Relaxed structures from a DFT study of In at the Σ7 (21-30)[0001] symmetric tilt grain boundary in hcp Ru

They can include metastable forms and reference structures, such as a clean host or a free molecule. Learned potentials proposed many of the starting structures, and made any amorphous part.

A periodic cell (InRu107), relaxed in r2SCAN with the first 16 atoms held:
108
Lattice="4.2623 7.1544 0 -4.2623 7.1544 0 0 0 24.4834" pbc="T T T"
Ru 1.066 2.713 0.559
Ru -1.065 4.311 0.594
Ru 1.066 9.867 0.559
Ru -1.065 11.465 0.594
Ru -3.196 7.284 0.99
Ru 1.066 7.285 0.99
Ru -1.065 8.839 1.774
Ru 3.197 8.84 1.774
Ru 1.066 2.329 22.514
Ru 1.066 9.484 22.514
Ru -1.065 6.449 23.426
Ru 3.197 6.448 23.426
Ru 1.066 4.989 23.677
Ru 1.066 12.144 23.677
Ru -1.065 8.812 23.876
Ru 3.197 8.812 23.876
Ru 1.066 4.815 2.062
Ru 1.066 11.97 2.062
Ru -1.065 6.3 2.331
Ru 3.197 6.299 2.332
Ru 1.066 2.235 3.121
Ru 1.065 9.39 3.121
Ru -1.065 3.786 3.291
Ru -1.066 10.94 3.291
Ru -3.195 6.845 3.819
Ru 1.065 6.846 3.819
Ru -1.065 8.361 4.272
Ru 3.198 8.36 4.272
Ru 1.066 4.294 4.762
Ru 1.066 11.448 4.762
Ru -1.065 5.833 5.019
Ru 3.198 5.836 5.018
Ru -3.196 8.88 5.72
Ru 1.066 8.88 5.719
Ru -1.065 3.256 5.968
Ru -1.065 10.409 5.979
Ru -3.197 6.347 6.499
Ru 1.066 6.348 6.499
Ru -1.065 7.869 6.9
Ru 3.197 7.871 6.896
Ru 1.064 3.785 7.419
Ru 1.068 10.939 7.419
Ru -1.065 12.475 7.644
Ru -1.065 5.322 7.663
Ru -3.198 8.399 8.379
Ru 1.068 8.399 8.379
Ru -1.066 2.767 8.648
Ru -1.065 9.945 8.619
Ru -3.2 5.835 9.086
Ru 1.071 5.834 9.086
Ru -1.065 7.31 9.479
Ru 3.197 7.329 9.496
Ru 1.016 3.261 10.133
Ru 1.117 10.416 10.133
Ru -1.065 4.809 10.26
Ru -1.065 11.987 10.264
Ru -3.324 7.777 11.085
Ru 1.194 7.777 11.086
Ru -1.065 2.196 11.4
In -1.065 9.175 11.475
Ru -3.175 5.472 11.632
Ru 1.043 5.472 11.633
Ru -1.066 4.438 12.821
Ru -1.066 11.617 12.777
Ru 0.998 2.833 12.874
Ru 1.134 9.988 12.875
Ru 3.197 6.998 13.305
Ru -1.067 6.957 13.369
Ru -3.21 5.446 14.026
Ru 1.08 5.447 14.026
Ru -1.065 2.346 14.367
Ru -1.065 9.526 14.388
Ru -3.201 8.006 14.641
Ru 1.07 8.006 14.64
Ru -1.066 4.928 15.38
Ru -1.065 12.074 15.387
Ru 1.063 3.38 15.58
Ru 1.068 10.534 15.581
Ru -1.065 7.462 16.111
Ru 3.197 7.466 16.11
Ru -3.197 5.951 16.544
Ru 1.067 5.951 16.544
Ru -1.065 2.861 17.04
Ru -1.065 10.014 17.03
Ru -3.195 8.474 17.299
Ru 1.065 8.474 17.299
Ru -1.065 5.43 18
Ru 3.197 5.433 17.997
Ru 1.067 3.896 18.249
Ru 1.066 11.051 18.249
Ru -1.066 7.966 18.784
Ru 3.197 7.965 18.78
Ru -3.196 6.444 19.18
Ru 1.066 6.444 19.18
Ru -1.065 3.37 19.704
Ru -1.065 10.525 19.705
Ru 1.066 1.84 19.927
Ru 1.066 8.995 19.927
Ru -1.065 5.915 20.65
Ru 3.197 5.914 20.651
Ru 1.066 4.388 20.928
Ru 1.066 11.542 20.928
Ru -1.065 8.473 21.356
Ru 3.198 8.472 21.357
Ru -3.197 6.958 21.805
Ru 1.066 6.958 21.806
Ru -1.065 3.902 22.41
Ru -1.065 11.057 22.409

A periodic cell (InRu107), relaxed in r2SCAN with the first 16 atoms held:
108
Lattice="4.2623 7.1544 0 -4.2623 7.1544 0 0 0 24.4834" pbc="T T T"
Ru 1.066 2.713 0.559
Ru -1.065 4.311 0.594
Ru 1.066 9.867 0.559
Ru -1.065 11.465 0.594
Ru -3.196 7.284 0.99
Ru 1.066 7.285 0.99
Ru -1.065 8.839 1.774
Ru 3.197 8.84 1.774
Ru 1.066 2.329 22.514
Ru 1.066 9.484 22.514
Ru -1.065 6.449 23.426
Ru 3.197 6.448 23.426
Ru 1.066 4.989 23.677
Ru 1.066 12.144 23.677
Ru -1.065 8.812 23.876
Ru 3.197 8.812 23.876
Ru 1.066 4.816 2.065
Ru 1.067 11.969 2.066
Ru -1.066 6.301 2.333
Ru 3.198 6.301 2.334
Ru 1.066 2.238 3.128
Ru 1.066 9.392 3.128
Ru -1.065 3.786 3.298
Ru -1.065 10.941 3.298
Ru -3.196 6.848 3.826
Ru 1.066 6.849 3.821
Ru -1.064 8.366 4.286
Ru 3.197 8.366 4.285
Ru 1.066 4.297 4.77
Ru 1.067 11.451 4.77
Ru -1.064 5.839 5.029
Ru 3.198 5.839 5.029
Ru -3.196 8.881 5.734
Ru 1.066 8.883 5.736
Ru -1.066 3.262 5.981
Ru -1.064 10.417 5.981
Ru -3.196 6.352 6.509
Ru 1.066 6.353 6.507
Ru -1.064 7.874 6.923
Ru 3.197 7.874 6.923
Ru 1.066 3.798 7.428
Ru 1.066 10.951 7.44
Ru -1.067 5.327 7.659
Ru -1.062 12.481 7.659
Ru -3.196 8.407 8.401
Ru 1.066 8.4 8.404
Ru -1.064 2.779 8.669
Ru -1.065 9.934 8.669
Ru -3.195 5.849 9.093
Ru 1.067 5.824 9.078
Ru -1.065 7.366 9.571
Ru 3.198 7.366 9.571
Ru 1.066 3.283 10.143
Ru 1.067 10.437 10.14
Ru -1.07 4.836 10.264
Ru -1.059 11.989 10.264
Ru 1.067 7.916 11.187
Ru -3.195 7.966 11.195
Ru -1.063 2.233 11.413
Ru -1.067 9.388 11.412
Ru 1.067 5.534 11.545
Ru -3.197 5.556 11.615
Ru 1.067 2.922 12.82
Ru -1.145 4.498 12.801
Ru 1.066 10.06 12.816
Ru -0.985 11.653 12.801
Ru -1.208 7.144 13.097
Ru 3.339 7.144 13.095
Ru -3.196 5.521 14.013
In 1.066 5.582 14.034
Ru -1.06 2.394 14.306
Ru -1.07 9.549 14.306
Ru -3.197 8.075 14.559
Ru 1.066 8.125 14.562
Ru -1.134 4.897 15.405
Ru -0.996 12.052 15.404
Ru 1.066 3.325 15.597
Ru 1.065 10.521 15.561
Ru -1.058 7.471 16.051
Ru 3.191 7.471 16.05
Ru -3.196 5.98 16.55
Ru 1.067 5.967 16.595
Ru -1.068 2.865 17.03
Ru -1.062 10.019 17.03
Ru -3.196 8.491 17.263
Ru 1.066 8.48 17.264
Ru -1.072 5.443 17.995
Ru 3.205 5.443 17.996
Ru 1.066 3.905 18.228
Ru 1.067 11.063 18.234
Ru -1.066 7.967 18.757
Ru 3.197 7.967 18.757
Ru -3.196 6.446 19.184
Ru 1.067 6.437 19.174
Ru -1.065 3.372 19.692
Ru -1.066 10.526 19.692
Ru 1.067 1.835 19.918
Ru 1.066 8.993 19.914
Ru -1.064 5.913 20.655
Ru 3.196 5.913 20.655
Ru 1.066 4.388 20.928
Ru 1.066 11.541 20.924
Ru -1.063 8.475 21.347
Ru 3.197 8.475 21.347
Ru -3.196 6.962 21.799
Ru 1.066 6.961 21.802
Ru -1.065 3.902 22.407
Ru -1.065 11.056 22.407

A slab (InRu107, net moment 3.4 μB), relaxed in r2SCAN with the first 16 atoms held:
108
Lattice="4.2623 7.1544 0 -4.2623 7.1544 0 0 0 36.46" pbc="T T F"
Ru 1.067 2.347 16.278
Ru 1.067 9.502 16.278
Ru -1.064 6.462 17.182
Ru 3.198 6.462 17.182
Ru 1.067 4.999 17.436
Ru 1.067 12.153 17.436
Ru -1.064 8.826 17.639
Ru 3.198 8.826 17.639
Ru 1.067 2.718 18.807
Ru -1.064 4.32 18.838
Ru 1.067 9.873 18.807
Ru -1.064 11.473 18.838
Ru -3.195 7.293 19.244
Ru 1.067 7.293 19.244
Ru -1.064 8.841 20.022
Ru 3.198 8.842 20.022
In 1.067 2.732 6.36
Ru -1.117 4.456 6.516
Ru -1.012 11.61 6.516
Ru 1.067 9.997 6.751
Ru -1.058 6.929 7.325
Ru 3.192 6.929 7.325
Ru -3.195 5.454 7.576
Ru 1.067 5.457 7.595
Ru -1.077 2.355 8.14
Ru -1.052 9.51 8.14
Ru -3.195 7.987 8.446
Ru 1.067 7.978 8.422
Ru -1.071 4.934 9.034
Ru -1.057 12.089 9.034
Ru 1.067 10.559 9.314
Ru 1.067 3.423 9.353
Ru -1.06 7.467 9.903
Ru 3.194 7.467 9.903
Ru 1.067 5.947 10.214
Ru -3.195 5.963 10.218
Ru -1.069 2.874 10.791
Ru -1.059 10.028 10.791
Ru -3.195 8.498 11.054
Ru 1.067 8.496 11.068
Ru -1.067 5.44 11.723
Ru 3.201 5.44 11.723
Ru 1.067 3.901 11.975
Ru 1.067 11.059 11.989
Ru -1.067 7.978 12.538
Ru 3.2 7.978 12.538
Ru -3.195 6.451 12.916
Ru 1.067 6.454 12.917
Ru -1.064 3.385 13.45
Ru -1.065 10.539 13.45
Ru 1.067 1.853 13.687
Ru 1.067 9.004 13.683
Ru -1.064 5.926 14.39
Ru 3.198 5.926 14.39
Ru 1.067 4.401 14.679
Ru 1.067 11.559 14.684
Ru -1.065 8.487 15.119
Ru 3.199 8.487 15.119
Ru -3.195 6.97 15.553
Ru 1.067 6.969 15.552
Ru -1.064 3.915 16.165
Ru -1.064 11.069 16.165
Ru 1.067 4.815 20.314
Ru 1.067 11.969 20.315
Ru -1.064 6.302 20.595
Ru 3.198 6.302 20.595
Ru 1.067 2.236 21.374
Ru 1.067 9.39 21.374
Ru -1.064 3.785 21.546
Ru -1.064 10.94 21.546
Ru -3.195 6.845 22.091
Ru 1.067 6.845 22.091
Ru -1.064 8.363 22.531
Ru 3.198 8.363 22.531
Ru 1.067 4.296 23.026
Ru 1.067 11.451 23.026
Ru -1.064 5.835 23.304
Ru 3.198 5.835 23.304
Ru -3.195 8.878 23.977
Ru 1.067 8.878 23.977
Ru -1.064 3.266 24.227
Ru -1.064 10.421 24.227
Ru -3.195 6.339 24.779
Ru 1.067 6.339 24.779
Ru -1.064 7.861 25.15
Ru 3.198 7.861 25.15
Ru 1.067 3.784 25.695
Ru 1.067 10.939 25.695
Ru -1.064 5.31 25.961
Ru -1.064 12.464 25.961
Ru -3.195 8.41 26.614
Ru 1.067 8.41 26.614
Ru -1.064 2.786 26.908
Ru -1.064 9.94 26.908
Ru -3.195 5.827 27.437
Ru 1.067 5.827 27.437
Ru -1.064 7.341 27.794
Ru 3.198 7.341 27.794
Ru 1.067 3.288 28.35
Ru 1.067 10.442 28.35
Ru -1.064 4.814 28.642
Ru -1.064 11.968 28.642
Ru -3.195 7.732 29.193
Ru 1.067 7.732 29.193
Ru -1.064 2.22 29.443
Ru -1.064 9.375 29.443
Ru -3.194 5.502 29.958
Ru 1.068 5.502 29.958

A slab (InRu107, net moment 4 μB), relaxed in r2SCAN with the first 16 atoms held:
108
Lattice="4.2623 7.1544 0 -4.2623 7.1544 0 0 0 36.46" pbc="T T F"
Ru 1.067 2.347 16.278
Ru 1.067 9.502 16.278
Ru -1.064 6.462 17.182
Ru 3.198 6.462 17.182
Ru 1.067 4.999 17.436
Ru 1.067 12.153 17.436
Ru -1.064 8.826 17.639
Ru 3.198 8.826 17.639
Ru 1.067 2.718 18.807
Ru -1.064 4.32 18.838
Ru 1.067 9.873 18.807
Ru -1.064 11.473 18.838
Ru -3.195 7.293 19.244
Ru 1.067 7.293 19.244
Ru -1.064 8.841 20.022
Ru 3.198 8.842 20.022
Ru -1.064 4.443 6.503
Ru -1.064 11.597 6.503
Ru 1.067 2.883 6.757
Ru 1.067 10.037 6.757
Ru -1.064 6.93 7.323
Ru 3.198 6.93 7.323
Ru -3.195 5.443 7.581
Ru 1.067 5.443 7.581
Ru -1.064 2.341 8.143
Ru -1.064 9.496 8.143
Ru -3.195 8.004 8.432
Ru 1.067 8.004 8.432
Ru -1.064 4.934 9.028
Ru -1.064 12.088 9.028
Ru 1.067 3.41 9.304
Ru 1.067 10.565 9.304
Ru -1.064 7.469 9.898
Ru 3.198 7.469 9.899
Ru -3.195 5.951 10.221
Ru 1.067 5.951 10.221
Ru -1.064 2.876 10.799
Ru -1.064 10.03 10.799
Ru -3.195 8.494 11.066
Ru 1.067 8.494 11.066
Ru -1.064 5.438 11.723
Ru 3.198 5.438 11.723
Ru 1.067 3.908 11.99
Ru 1.067 11.063 11.99
Ru -1.064 7.979 12.539
Ru 3.198 7.979 12.538
Ru -3.195 6.455 12.911
Ru 1.067 6.455 12.911
Ru -1.064 3.386 13.449
Ru -1.064 10.541 13.449
Ru 1.067 1.854 13.683
Ru 1.067 9.008 13.683
Ru -1.064 5.929 14.391
Ru 3.198 5.928 14.391
Ru 1.067 4.403 14.684
Ru 1.067 11.557 14.684
Ru -1.064 8.489 15.116
Ru 3.198 8.488 15.116
Ru -3.196 6.971 15.552
Ru 1.067 6.971 15.552
Ru -1.064 3.916 16.169
Ru -1.064 11.071 16.168
Ru 1.067 4.814 20.319
Ru 1.067 11.969 20.319
Ru -1.064 6.302 20.595
Ru 3.198 6.301 20.598
Ru 1.067 2.237 21.374
Ru 1.067 9.392 21.374
Ru -1.064 3.786 21.548
Ru -1.064 10.938 21.552
Ru -3.194 6.846 22.089
Ru 1.065 6.845 22.089
Ru -1.064 8.364 22.526
Ru 3.198 8.361 22.528
Ru 1.068 4.296 23.026
Ru 1.066 11.45 23.026
Ru -1.064 5.833 23.301
Ru 3.198 5.836 23.297
Ru -3.196 8.878 23.975
Ru 1.068 8.879 23.975
Ru -1.064 3.265 24.227
Ru -1.064 10.416 24.243
Ru -3.2 6.338 24.778
Ru 1.072 6.338 24.778
Ru 3.198 7.867 25.143
Ru -1.064 7.861 25.151
Ru 1.065 3.781 25.704
Ru 1.069 10.936 25.704
Ru -1.064 5.319 25.975
Ru -1.064 12.46 25.972
Ru -3.198 8.413 26.61
Ru 1.07 8.414 26.61
Ru -1.064 2.781 26.907
Ru -1.064 9.928 26.869
Ru -3.183 5.833 27.431
Ru 1.055 5.833 27.431
Ru -1.064 7.327 27.748
Ru 3.198 7.319 27.772
Ru 1.044 3.279 28.358
Ru 1.09 10.434 28.358
Ru -1.064 11.99 28.642
Ru -1.064 4.807 28.655
Ru -3.259 7.717 29.192
Ru 1.131 7.717 29.192
Ru -1.064 2.224 29.452
In -1.064 9.36 29.794
Ru -3.197 5.497 29.951
Ru 1.069 5.496 29.951

A slab (InRu107, net moment 7 μB), relaxed in r2SCAN with the first 16 atoms held:
108
Lattice="4.2623 7.1544 0 -4.2623 7.1544 0 0 0 36.46" pbc="T T F"
Ru 1.067 2.347 16.278
Ru 1.067 9.502 16.278
Ru -1.064 6.462 17.182
Ru 3.198 6.462 17.182
Ru 1.067 4.999 17.436
Ru 1.067 12.153 17.436
Ru -1.064 8.826 17.639
Ru 3.198 8.826 17.639
Ru 1.067 2.718 18.807
Ru -1.064 4.32 18.838
Ru 1.067 9.873 18.807
Ru -1.064 11.473 18.838
Ru -3.195 7.293 19.244
Ru 1.067 7.293 19.244
Ru -1.064 8.841 20.022
Ru 3.198 8.842 20.022
Ru -1.064 4.442 6.503
Ru -1.064 11.596 6.503
Ru 1.067 2.882 6.757
Ru 1.067 10.036 6.757
Ru -1.064 6.93 7.323
Ru 3.198 6.93 7.323
Ru -3.195 5.443 7.581
Ru 1.067 5.443 7.581
Ru -1.064 2.341 8.143
Ru -1.064 9.495 8.143
Ru -3.195 8.003 8.433
Ru 1.067 8.003 8.432
Ru -1.064 4.933 9.028
Ru -1.064 12.088 9.028
Ru 1.067 3.41 9.304
Ru 1.067 10.564 9.304
Ru -1.064 7.469 9.899
Ru 3.198 7.469 9.899
Ru -3.195 5.951 10.221
Ru 1.067 5.951 10.221
Ru -1.064 2.875 10.799
Ru -1.064 10.029 10.799
Ru -3.195 8.493 11.066
Ru 1.067 8.493 11.066
Ru -1.064 5.438 11.724
Ru 3.198 5.438 11.724
Ru 1.067 3.908 11.991
Ru 1.067 11.062 11.99
Ru -1.064 7.978 12.538
Ru 3.198 7.978 12.538
Ru -3.195 6.454 12.91
Ru 1.067 6.454 12.911
Ru -1.064 3.386 13.449
Ru -1.064 10.54 13.449
Ru 1.067 1.853 13.683
Ru 1.067 9.008 13.683
Ru -1.064 5.928 14.39
Ru 3.198 5.928 14.39
Ru 1.067 4.403 14.683
Ru 1.067 11.557 14.684
Ru -1.064 8.488 15.116
Ru 3.198 8.488 15.116
Ru -3.195 6.97 15.552
Ru 1.067 6.971 15.552
Ru -1.064 3.916 16.168
Ru -1.064 11.07 16.168
Ru 1.067 4.814 20.32
Ru 1.067 11.97 20.316
Ru -1.064 6.304 20.601
Ru 3.197 6.304 20.601
Ru 1.067 2.239 21.375
Ru 1.067 9.392 21.377
Ru -1.065 3.786 21.545
Ru -1.064 10.94 21.545
Ru -3.196 6.849 22.095
Ru 1.067 6.847 22.101
Ru -1.064 8.363 22.532
Ru 3.197 8.363 22.532
Ru 1.067 4.296 23.02
Ru 1.067 11.45 23.024
Ru -1.06 5.835 23.302
Ru 3.194 5.835 23.302
Ru -3.196 8.881 23.973
Ru 1.067 8.883 23.973
Ru -1.062 3.269 24.224
Ru -1.067 10.423 24.224
Ru -3.196 6.337 24.782
Ru 1.067 6.333 24.808
Ru -1.066 7.859 25.147
Ru 3.199 7.859 25.147
Ru 1.067 3.788 25.706
Ru 1.067 10.948 25.69
Ru -1.066 5.314 25.973
Ru -1.063 12.469 25.973
Ru -3.196 8.41 26.616
Ru 1.067 8.393 26.622
Ru -1.066 2.773 26.904
Ru -1.063 9.927 26.904
Ru -3.196 5.849 27.426
Ru 1.067 5.853 27.443
Ru -1.068 7.348 27.778
Ru 3.201 7.348 27.778
Ru 1.067 3.297 28.333
Ru 1.067 10.408 28.359
Ru -1.125 4.787 28.618
Ru -1.004 11.941 28.618
Ru -3.196 7.741 29.212
Ru 1.067 7.886 29.201
Ru -1.026 2.229 29.437
Ru -1.103 9.384 29.437
Ru -3.195 5.473 29.957
In 1.067 5.335 30.266

A slab (InRu107, net moment 7.6 μB), relaxed in r2SCAN with the first 16 atoms held:
108
Lattice="4.2623 7.1544 0 -4.2623 7.1544 0 0 0 36.46" pbc="T T F"
Ru 1.067 2.347 16.278
Ru 1.067 9.502 16.278
Ru -1.064 6.462 17.182
Ru 3.198 6.462 17.182
Ru 1.067 4.999 17.436
Ru 1.067 12.153 17.436
Ru -1.064 8.826 17.639
Ru 3.198 8.826 17.639
Ru 1.067 2.718 18.807
Ru -1.064 4.32 18.838
Ru 1.067 9.873 18.807
Ru -1.064 11.473 18.838
Ru -3.195 7.293 19.244
Ru 1.067 7.293 19.244
Ru -1.064 8.841 20.022
Ru 3.198 8.842 20.022
Ru -1.064 4.431 6.485
Ru -1.064 11.567 6.53
Ru 1.077 2.874 6.76
In 3.198 7.172 6.774
Ru 1.057 10.029 6.76
Ru -1.064 6.921 7.315
Ru -3.187 5.453 7.594
Ru 1.058 5.453 7.594
Ru -1.064 9.486 8.137
Ru -1.064 2.383 8.168
Ru -3.176 7.982 8.43
Ru 1.048 7.982 8.43
Ru -1.064 4.92 9.024
Ru -1.064 12.098 9.058
Ru 1.076 3.417 9.307
Ru 1.058 10.572 9.307
Ru -1.064 7.468 9.903
Ru 3.198 7.461 9.932
Ru -3.194 5.948 10.227
Ru 1.065 5.948 10.227
Ru -1.064 2.877 10.792
Ru -1.064 10.052 10.787
Ru -3.191 8.498 11.061
Ru 1.062 8.498 11.061
Ru -1.064 5.445 11.721
Ru 3.198 5.437 11.725
Ru 1.062 3.911 11.993
Ru 1.072 11.065 11.993
Ru -1.064 7.98 12.536
Ru 3.198 7.981 12.521
Ru -3.194 6.455 12.91
Ru 1.066 6.455 12.91
Ru -1.064 3.388 13.458
Ru -1.064 10.539 13.452
Ru 1.065 1.852 13.681
Ru 1.069 9.007 13.681
Ru -1.064 5.929 14.391
Ru 3.198 5.929 14.397
Ru 1.068 4.405 14.684
Ru 1.066 11.56 14.684
Ru -1.064 8.493 15.116
Ru 3.198 8.487 15.113
Ru -3.194 6.973 15.551
Ru 1.065 6.973 15.552
Ru -1.064 3.918 16.164
Ru -1.064 11.071 16.165
Ru 1.067 4.814 20.317
Ru 1.067 11.969 20.317
Ru -1.064 6.302 20.597
Ru 3.198 6.302 20.596
Ru 1.067 2.235 21.374
Ru 1.067 9.39 21.374
Ru -1.064 3.785 21.547
Ru -1.064 10.939 21.547
Ru -3.196 6.845 22.092
Ru 1.067 6.845 22.092
Ru -1.064 8.362 22.531
Ru 3.198 8.362 22.531
Ru 1.067 4.295 23.026
Ru 1.067 11.45 23.026
Ru -1.064 5.835 23.305
Ru 3.198 5.834 23.305
Ru -3.195 8.877 23.978
Ru 1.067 8.877 23.978
Ru -1.064 3.266 24.227
Ru -1.064 10.42 24.227
Ru -3.195 6.338 24.78
Ru 1.067 6.338 24.78
Ru -1.064 7.86 25.15
Ru 3.198 7.86 25.15
Ru 1.067 3.783 25.695
Ru 1.067 10.938 25.695
Ru -1.064 5.309 25.962
Ru -1.064 12.463 25.962
Ru -3.195 8.409 26.614
Ru 1.067 8.409 26.614
Ru -1.064 2.785 26.909
Ru -1.064 9.939 26.908
Ru -3.195 5.826 27.438
Ru 1.067 5.826 27.438
Ru -1.064 7.34 27.795
Ru 3.198 7.34 27.794
Ru 1.067 3.287 28.351
Ru 1.067 10.441 28.351
Ru -1.064 4.813 28.643
Ru -1.064 11.968 28.643
Ru -3.196 7.732 29.194
Ru 1.067 7.732 29.193
Ru -1.064 2.219 29.444
Ru -1.065 9.374 29.443
Ru -3.197 5.5 29.958
Ru 1.069 5.5 29.959
